Relaxed structures: amorphous Ag25Sb14Ge9Te52

A learned potential made each cell by melting and quenching, and DFT then relaxed it at 0 K.

A cell of the glass, with its volume free (Ag24Ge9Sb14Te51), relaxed in r2SCAN+rVV10:
98
Lattice="14.2725 0 0 0 14.2725 0 0 0 14.2725" pbc="T T T"
Ag 8.005 9.488 0.05
Ag 8.791 4.479 0.345
Te 13.608 5.664 0.52
Te 5.047 9.449 0.704
Te 0.48 9.758 1.092
Te 12.184 1.811 1.248
Te 8.218 1.601 1.262
Ag 0.23 0.303 1.435
Te 5.37 12.647 1.552
Sb 10.731 12.34 1.708
Te 6.736 5.773 1.79
Ag 2.46 12.795 2.074
Ge 11.185 7.907 2.258
Ag 13.62 11.847 2.339
Te 2.454 5.85 2.478
Ge 4.496 2.139 2.582
Ag 14.259 7.465 2.645
Sb 12.875 4.119 2.825
Te 8.597 8.746 2.759
Ge 10.301 0.585 2.881
Te 10.307 5.349 2.856
Te 2.065 1.37 3.225
Sb 6.455 0.358 3.251
Sb 5.417 10.448 3.458
Sb 5.002 4.538 3.783
Te 9.183 11.298 3.869
Ag 1.257 3.86 4.117
Te 2.682 10.782 4.161
Te 12.865 13.434 4.36
Te 12.592 8.481 4.643
Te 7.564 3.238 4.781
Sb 2.25 7.442 4.884
Ag 2.914 13.537 4.87
Ag 11.648 11.089 5.321
Te 11.875 2.81 5.502
Ag 10.2 4.947 5.741
Te 5.021 7.224 5.671
Te 5.398 13.519 6.027
Ag 7.407 5.679 6.056
Te 8.737 14.091 6.139
Te 3.794 3.085 6.444
Te 0.85 5.486 6.412
Te 0.586 13.956 6.369
Ag 0.211 2.569 6.603
Ge 12.35 6.542 6.641
Ag 4.049 9.985 6.555
Te 9.402 7.464 6.664
Sb 6.259 1.807 6.952
Sb 0.133 9.948 7.22
Te 6.757 10.108 7.188
Te 11.162 0.687 7.273
Ag 5.014 5.259 7.732
Ag 2.468 1.263 8.081
Te 11.224 11.928 8.1
Ag 8.186 12.24 8.257
Ag 5.213 12.037 8.49
Te 2.454 9.228 8.695
Sb 14.088 12.415 8.717
Te 7.615 4.285 8.805
Te 12.865 8.228 8.857
Te 11.412 4.541 9.163
Te 2.675 12.985 9.179
Ag 9.764 2.173 9.304
Te 6.416 8.29 9.319
Sb 1.237 6.647 9.366
Sb 9.205 6.609 9.388
Te 0.898 3.183 9.562
Te 9.438 10.059 10.027
Te 4.066 5.917 10.275
Te 8.347 14.197 10.285
Te 5.089 1.809 10.446
Ag 1.484 0.628 10.813
Ge 3.136 3.541 10.841
Sb 10.51 12.42 11.124
Ge 6.604 4.038 11.345
Te 13.501 10.768 11.334
Te 5.419 11.735 11.268
Te 12.9 0.463 11.468
Ge 7.261 9.673 11.519
Te 12.637 4.941 11.656
Te 3.442 9.606 11.843
Te 8.978 3.001 12.285
Te 1.392 7.34 12.307
Ag 5.018 14.142 12.595
Te 7.509 7.04 12.726
Ag 11.84 2.594 12.874
Ag 8.099 0.462 13.023
Ag 0.419 1.886 13.184
Ge 13.62 8.836 13.155
Te 11.002 8.426 13.338
Sb 13.463 12.726 13.399
Te 2.52 3.6 13.51
Te 1.931 13.499 13.591
Ge 11.056 5.717 13.732
Te 8.892 12.132 13.798
Sb 4.961 6.718 14.035
Te 4.841 2.147 14.208
Ag 2.72 10.819 14.209

A cell of the glass, with its volume free (Ag26Ge9Sb14Te53), relaxed in r2SCAN+rVV10:
102
Lattice="14.5177 0 0 0 14.5177 0 0 0 14.5177" pbc="T T T"
Te 9.077 3.272 0.047
Ge 8.589 5.955 0.487
Te 11.887 11.657 0.462
Te 12.406 5.684 0.809
Te 9.126 13.641 0.763
Sb 14.35 10.101 0.905
Ag 12.737 14.227 1.14
Sb 5.495 1.251 1.17
Sb 3.133 8.995 1.423
Te 1.485 2.835 1.93
Ag 10.333 7.352 1.904
Sb 5.818 8.111 2.05
Ag 0.893 0.101 2.227
Te 3.757 13.812 2.342
Sb 6.885 12.052 2.44
Ge 9.182 0.865 2.74
Te 1.619 6.826 2.756
Te 8.777 9.865 2.852
Ge 11.132 10.968 2.898
Te 5.766 3.32 3.048
Ag 8.608 3.359 2.953
Ag 3.378 4.731 3.045
Te 0.345 11.895 3.029
Te 12.485 8.743 3.38
Te 11.762 0.654 3.543
Ag 2.5 10.488 3.853
Te 13.592 3.926 4.024
Te 9.911 5.466 4.145
Te 7.609 13.983 4.386
Te 5.163 6.873 4.509
Sb 5.06 10.929 4.547
Ge 3.505 0.472 4.796
Te 11.605 12.703 4.871
Ag 0.07 6.379 5.084
Ag 2.363 7.96 5.173
Ag 14.49 9.771 5.247
Te 0.804 0.059 5.289
Ag 7.576 5.725 5.363
Ge 0.432 2.621 5.822
Te 2.986 3.448 6.016
Sb 10.528 8.352 6.005
Sb 6.151 2.298 6.199
Sb 11.54 4.187 6.286
Te 6.517 9.171 6.297
Te 4.702 13.061 6.364
Ag 9.36 13.388 6.556
Te 8.867 1.763 6.673
Te 12.606 6.736 7.042
Te 12.257 10.43 6.984
Te 2.078 9.901 7.165
Te 2.195 5.862 7.261
Ag 4.324 7.843 7.512
Te 6.361 4.798 7.615
Te 11.834 14.354 7.799
Te 7.776 11.529 7.934
Te 13.978 3.37 8.135
Ag 2.879 12.358 8.319
Te 1.192 14.451 8.426
Te 8.921 7.712 8.48
Ge 2.834 2.119 8.614
Te 5.292 0.982 8.925
Te 0.662 8.66 9.227
Sb 8.068 3.024 9.254
Te 10.605 4.316 9.429
Ge 9.508 10.096 9.474
Ag 12.017 1.981 9.611
Ag 11.448 7.119 9.719
Ag 12.216 10.202 9.705
Sb 10.426 13.107 9.846
Ag 1.751 6.177 10.041
Te 5.169 7.367 10.222
Ag 6.504 12.47 10.193
Ag 1.584 3.29 10.52
Te 4.042 11.236 10.502
Te 4.317 4.801 10.896
Ag 2.842 8.722 11.1
Te 1.526 0.528 11.225
Te 9.638 1.007 11.233
Ag 0.38 10.426 11.339
Ge 13.373 0.755 11.377
Te 12.677 12.644 11.495
Ge 5.286 1.467 11.679
Te 14.406 5.019 11.734
Te 12.541 8.509 11.859
Te 8.319 10.219 11.94
Te 6.816 3.694 12.084
Te 7.19 14.198 12.181
Te 9.282 6.428 12.437
Ag 6.107 8.438 12.676
Sb 3.751 12.624 12.903
Sb 11.381 4.324 13.061
Sb 10.262 8.864 13.533
Te 0.979 12.017 13.503
Ag 3.243 4.981 13.565
Te 2.364 7.597 13.583
Ag 10.714 0.802 13.854
Te 13.308 1.689 13.858
Ag 14.172 7.24 13.87
Te 3.211 2.301 14.246
Te 5.203 10.652 14.275
Ag 0.458 4.481 14.443
Te 5.924 6.231 14.495

A cell of the glass, with its volume free (Ag24Ge9Sb14Te51), relaxed in r2SCAN+rVV10:
98
Lattice="14.2965 0 0 0 14.2965 0 0 0 14.2965" pbc="T T T"
Ge 12.741 4.272 0.286
Ag 3.981 5.443 0.308
Ag 9.768 1.773 0.426
Te 8.873 6.384 0.716
Te 14.2 12.465 0.672
Ge 0.539 6.958 0.781
Te 4.562 11.951 0.846
Ag 7.469 12.772 0.845
Te 1.045 4.389 0.903
Te 12.676 8.494 0.986
Te 11.352 11.48 1.078
Te 8.606 10.363 1.456
Ag 2.395 13.153 1.955
Sb 13.381 0.462 2.136
Te 6.667 0.826 2.279
Te 9.267 3.89 2.316
Sb 6.35 8.026 2.326
Ge 11.657 5.094 2.479
Te 2.019 8.153 2.528
Ge 10.652 7.449 2.638
Te 10.529 14.279 2.556
Te 2.442 1.455 2.886
Ge 14.091 9.79 2.947
Te 4.831 5.601 2.962
Ag 6.073 12.346 3.4
Ag 6.937 4.208 4.04
Ag 11.403 11.092 4.005
Te 13.297 3.951 4.216
Te 4.843 9.713 4.157
Sb 4.844 1.999 4.286
Te 1.549 11.845 4.328
Te 8.117 7.112 4.526
Te 8.641 11.477 4.646
Te 13.365 13.138 4.665
Te 9.615 1.267 5.085
Te 12.837 8.854 5.156
Ag 9.361 4.021 5.409
Sb 1.082 1.571 5.673
Sb 5.123 7.371 5.767
Te 5.169 13.849 5.754
Ag 1.311 5.062 5.875
Ag 13.107 6.206 6
Ge 2.539 13.598 6.115
Te 2.213 7.711 6.319
Sb 8.894 9.178 6.289
Ag 11.791 3.163 6.493
Ag 0.534 10.255 6.549
Te 3.185 3.187 6.641
Ag 9.083 13.319 6.655
Ag 11.598 0.306 6.903
Te 6.675 3.964 6.874
Te 10.504 5.919 7.055
Ag 7.335 1.319 7.178
Te 11.554 11.799 7.503
Te 6.486 8.753 7.92
Te 2.105 11.947 8.056
Te 13.587 1.769 8.154
Ag 9.058 3.591 8.282
Ag 7.92 6.319 8.269
Ag 13.883 13.172 8.281
Te 0.006 5.239 8.595
Ge 5.416 12.418 8.834
Te 13.685 9.282 9.029
Sb 1.648 7.503 9.14
Te 7.845 13.648 9.089
Ag 2.968 2.304 9.241
Ag 11.669 4.439 9.262
Sb 9.527 10.965 9.251
Te 10.517 8.278 9.921
Ag 7.193 1.878 10.092
Te 4.253 5.754 10.11
Te 4.401 0.249 10.402
Te 10.148 2.348 10.476
Ag 5.435 8.145 10.843
Ag 12.931 2.14 10.931
Ge 6.194 4.019 10.996
Te 7.939 6.03 11.089
Te 5.87 10.888 11.077
Te 14.037 13.456 11.109
Te 1.271 3.336 11.153
Te 2.787 10.551 11.263
Sb 14.157 10.621 11.528
Te 10.565 12.074 11.667
Sb 2.422 13.524 12.211
Ge 2.742 5.335 12.348
Te 12.096 5.626 12.37
Sb 11.201 9.405 12.426
Te 1.012 7.443 12.493
Ag 7.889 12.02 12.459
Sb 9.601 4.215 12.647
Te 7.967 0.454 13.05
Te 8.462 8.912 13.297
Te 1.936 1.801 13.511
Te 12.39 1.812 13.746
Te 6.049 3.836 13.694
Te 4.915 7.992 13.763
Sb 5.376 1.082 14.026
Sb 2.856 9.851 14.203

A cell of the glass, with its volume free (Ag26Ge9Sb14Te53), relaxed in r2SCAN+rVV10:
102
Lattice="14.4442 0 0 0 14.4442 0 0 0 14.4442" pbc="T T T"
Te 9.401 13.326 0.139
Te 8.082 9.082 0.217
Te 0.019 13.972 0.501
Sb 1.569 5.924 0.683
Te 0.523 3.185 0.772
Te 3.691 8.572 0.769
Te 5.632 14.092 0.784
Te 8.596 2.835 1.202
Ge 7.676 5.287 1.186
Te 11.915 10.317 1.374
Ge 9.388 11.07 1.431
Sb 2.385 12.719 1.49
Ag 1.057 9.243 1.572
Sb 3.166 2.86 1.931
Sb 13.752 7.125 1.965
Te 9.673 6.755 2.142
Ag 6.052 8.438 2.203
Ge 6.227 1.86 2.273
Te 5.95 11.843 2.406
Te 5.705 5.59 2.863
Ag 11.85 5.305 3.03
Te 10.818 14.26 3.119
Ag 14.095 0.293 3.321
Te 13.498 3.106 3.3
Ag 12.719 12.199 3.334
Te 2.628 0.436 3.351
Ag 3.488 9.37 3.489
Te 0.996 11.212 3.487
Sb 8.421 11.913 3.819
Ag 9.437 3.493 3.859
Te 1.323 6.692 3.944
Te 7.725 0.753 4.196
Te 7.461 9.258 4.391
Ag 9.895 8.101 4.839
Te 7.185 4.785 5.097
Te 3.882 11.519 5.319
Te 11.396 10.57 5.415
Ge 11.302 0.446 5.636
Te 3.161 3.387 5.558
Sb 0.464 4.521 5.567
Te 11.426 3.054 5.738
Te 11.988 6.508 5.713
Te 4.437 7.719 5.833
Sb 13.63 8.833 5.938
Te 13.65 13.813 5.922
Te 5.662 0.7 6.069
Ag 7.638 7.123 6.395
Te 6.269 11.478 6.922
Ge 4.068 5.391 7.09
Ge 2.147 8.462 7.102
Sb 1.749 11.555 7.295
Sb 7.804 1.988 7.515
Ag 0.251 1.065 7.686
Sb 9.754 11.006 7.799
Te 2.764 14.18 7.925
Te 9.944 14.32 7.902
Ag 5.826 8.94 7.954
Ag 2.428 2.765 8.22
Te 1.752 6.036 8.268
Te 9.133 8.224 8.394
Te 10.151 3.926 8.625
Ag 11.381 6.493 8.588
Sb 6.282 4.956 8.74
Te 13.352 8.63 8.83
Ag 12.278 0.832 9.264
Te 14.117 3.09 9.332
Te 3.12 10.015 9.263
Sb 5.291 12.996 9.376
Ge 11.862 10.709 9.588
Ge 6.372 1.093 9.663
Te 13.642 12.714 9.853
Te 4.536 3.056 10.02
Te 5.491 7.299 10.212
Te 7.982 12.068 10.257
Ag 7.428 9.344 10.369
Ag 1.888 14.35 10.546
Ag 11.401 2.984 10.912
Te 8.63 4.316 11.034
Ag 1.455 8.581 11.039
Ag 1.535 11.547 11.155
Te 12.412 5.844 11.337
Te 1.235 2.336 11.618
Sb 9.769 6.855 11.824
Te 7.704 1.04 11.871
Te 10.943 9.954 11.913
Ag 13.877 0.241 11.963
Te 3.799 13.058 12.063
Te 1.649 6.005 12.188
Ag 13.252 8.336 12.234
Sb 11.163 13.2 12.325
Ag 3.905 7.669 12.524
Te 6.351 10.294 12.778
Ag 4.111 4.77 12.852
Ag 7.049 12.991 12.916
Te 11.675 1.499 13.105
Ag 6.53 3.184 13.155
Te 6.638 6.046 13.336
Te 0.45 10.224 13.37
Ag 3.564 10.72 13.511
Te 3.91 2.116 13.768
Ge 12.984 11.97 13.981
Te 11.274 6.086 14.153

A cell of the glass, with its volume free (Ag24Ge9Sb14Te51), relaxed in r2SCAN+rVV10:
98
Lattice="14.1571 0 0 0 14.1571 0 0 0 14.1571" pbc="T T T"
Sb 6.841 3.584 0.344
Te 1.378 2.996 0.351
Ag 5.368 8.352 0.387
Te 11.05 0.013 1.093
Sb 2.343 5.527 1.313
Ag 8.076 7.177 1.365
Te 2.335 9.528 1.528
Te 7.532 9.965 1.462
Ag 4.866 10.928 1.575
Te 5.537 5.904 1.779
Te 13.752 6.345 1.825
Te 4.705 1.63 1.936
Ge 1.59 12.13 2.041
Sb 7.009 14.057 2.062
Te 13.027 11.965 2.306
Ag 11.891 2.434 2.424
Te 9.192 3.845 2.44
Te 10.69 7.757 2.407
Te 0.592 1.634 2.886
Ag 4.467 8.485 3.177
Ag 2.883 14.007 3.312
Ag 4.609 3.697 3.707
Ag 11.722 5.449 3.692
Sb 0.298 8.491 3.714
Ag 11.392 10.048 3.734
Ag 8.844 6.22 3.918
Te 9.319 11.969 3.946
Te 7.989 1.992 4.138
Te 4.962 12.23 4.114
Te 1.743 4.165 4.172
Te 7.043 8.388 4.483
Sb 10.62 0.401 4.624
Te 13.441 13.464 4.748
Te 2.569 6.985 4.811
Te 11.943 3.177 5.205
Te 1.476 10.842 5.482
Sb 4.137 10.037 5.684
Sb 3.776 1.358 5.846
Te 5.158 5.292 5.867
Te 13.121 6.918 5.863
Sb 7.572 10.856 5.913
Te 12.179 10.71 6.441
Ag 0.388 3.194 6.513
Te 6.318 0.225 6.603
Te 9.321 5.854 6.577
Ag 9.579 3.062 6.874
Ag 10.906 8.229 6.881
Te 9.832 0.277 7.34
Sb 6.954 7.199 7.396
Ge 4.363 3.429 7.523
Ag 1.382 6.99 7.459
Ge 0.218 9.494 7.503
Sb 2.433 13.497 7.511
Te 14.026 0.508 7.571
Te 6.977 2.781 8.208
Te 8.826 9.512 8.153
Ag 11.959 12.8 8.262
Ag 4.735 10.399 8.419
Te 1.973 4.17 8.643
Te 12.328 4.414 8.561
Ge 5.532 12.842 8.731
Te 3.732 7.788 8.812
Te 1.435 11.044 9.415
Ge 11.925 1.883 9.482
Te 12.409 8.07 9.525
Te 7.305 5.289 9.63
Te 3.75 0.411 9.827
Ag 0.236 6.053 10.013
Te 7.778 13.205 10.156
Sb 10.487 5.418 10.653
Ag 7.269 1.682 10.829
Ge 4.794 5.832 10.816
Ge 5.671 9.917 10.794
Te 11.479 12.379 10.935
Sb 1.729 8.549 10.997
Te 13.972 1.754 11.319
Te 10.053 2.625 11.417
Ag 2.293 3.166 11.408
Ge 12.006 9.829 11.408
Ag 0.194 12.257 11.557
Ag 3.044 12.863 11.845
Te 5.262 3.094 12.097
Te 6.419 7.659 12.059
Ge 6.982 11.635 12.11
Te 12.716 5.648 12.415
Te 9.808 8.806 12.4
Te 2.377 5.822 12.515
Te 3.636 10.134 12.482
Ag 12.653 13.911 13.033
Te 13.922 9.653 13.158
Ag 3.526 1.245 13.415
Sb 12.521 2.991 13.415
Te 8.739 5.417 13.417
Sb 9.132 11.251 13.648
Te 5.374 12.935 13.792
Te 1.276 13.503 13.883
Te 8.532 0.957 14.039
Ag 12.027 7.756 14.131

A cell of the glass, with its volume free (Ag26Ge9Sb14Te53), relaxed in r2SCAN+rVV10:
102
Lattice="14.4693 0 0 0 14.4693 0 0 0 14.4693" pbc="T T T"
Ge 3.425 3.475 0.062
Ag 11.177 3.694 0.182
Te 12.123 7.861 0.184
Ag 8.977 13.727 0.462
Sb 13.933 4.522 0.885
Sb 4.977 12.161 0.879
Te 4.605 7.398 1.006
Te 10.37 11.309 1.208
Ag 6.835 5.582 1.27
Ag 1.881 8.352 1.262
Ag 7.433 1.627 1.361
Ge 0.934 12.609 1.367
Te 13.254 14.135 1.488
Sb 9.671 8.206 1.558
Te 10.155 1.499 1.714
Te 1.517 2.798 1.958
Te 5.41 3.392 2.101
Te 9.842 5.269 2.129
Te 2.958 13.836 2.461
Te 0.296 6.539 2.72
Te 0.314 10.536 2.84
Te 6.581 13.515 2.791
Ag 9.272 12.837 3.217
Sb 2.822 5.061 3.277
Sb 12.199 12.129 3.285
Sb 6.789 9.681 3.388
Te 3.951 10.061 3.364
Ag 7.958 3.684 3.491
Te 10.711 8.992 4.107
Te 12.676 3.126 4.247
Sb 11.706 5.86 4.29
Ge 10.011 2.208 4.397
Te 7.039 7.072 4.407
Ag 1.937 12.19 4.606
Sb 4.51 1.654 4.668
Ag 4.815 12.333 4.816
Te 0.362 0.235 5.149
Te 9.743 14.197 5.531
Te 2.892 3.735 5.795
Ag 12.392 13.73 5.794
Te 6.763 2.828 5.868
Te 2.41 7.35 5.931
Te 7.309 11.067 5.87
Ge 8.997 8.108 6.087
Ag 3.376 9.997 6.133
Ag 0.256 2.984 6.192
Te 13.564 8.7 6.352
Te 9.927 5.565 6.49
Ag 5.183 7.013 6.456
Te 4.145 14.159 6.738
Ag 12.057 3.39 7.03
Te 11.778 10.849 6.995
Te 1.303 11.505 7.334
Ag 12.448 6.369 7.492
Ag 7.715 0.845 7.555
Te 5.777 9.563 7.631
Sb 1.297 14.329 7.763
Ge 2.008 6.246 8.28
Ag 9.915 9.39 8.37
Te 14.367 4.593 8.523
Te 6.358 5.522 8.54
Ag 3.907 11.424 8.542
Te 10.114 2.36 8.681
Te 8.074 12.853 8.795
Te 12.85 14.011 8.802
Ge 5.329 0.857 9.027
Sb 13.79 9.864 9.032
Te 3.093 2.498 9.24
Ge 3.958 4.974 9.363
Te 11.837 7.894 9.983
Ag 10.505 12.588 10.023
Te 1.61 8.128 10.055
Sb 9.701 4.697 10.214
Te 7.902 9.409 10.21
Te 4.061 13.418 10.445
Ag 6.165 11.609 10.496
Sb 12.488 1.888 10.582
Ag 8.498 0.202 10.788
Ag 6.387 7.135 10.89
Ag 13.968 6.351 11.011
Sb 0.159 13.049 10.974
Te 6.536 2.245 11.365
Te 4.68 9.365 11.737
Te 12.377 11.457 11.737
Ag 2.057 2.658 11.803
Te 4.404 5.451 11.916
Te 11.921 4.606 12.064
Te 10.601 0.802 12.419
Ge 10.501 7.504 12.495
Te 9.376 9.984 12.535
Te 0.005 0.936 12.562
Sb 8.78 3.558 12.673
Te 1.059 5.125 13.007
Ag 2.778 7.451 12.996
Te 6.981 12.926 13.162
Te 7.956 6.277 13.256
Te 0.747 9.332 13.396
Te 1.877 11.85 13.45
Te 3.572 0.914 13.625
Ge 6.216 0.978 13.667
Ag 11.646 13.112 13.842
Te 6.12 9.369 14.204
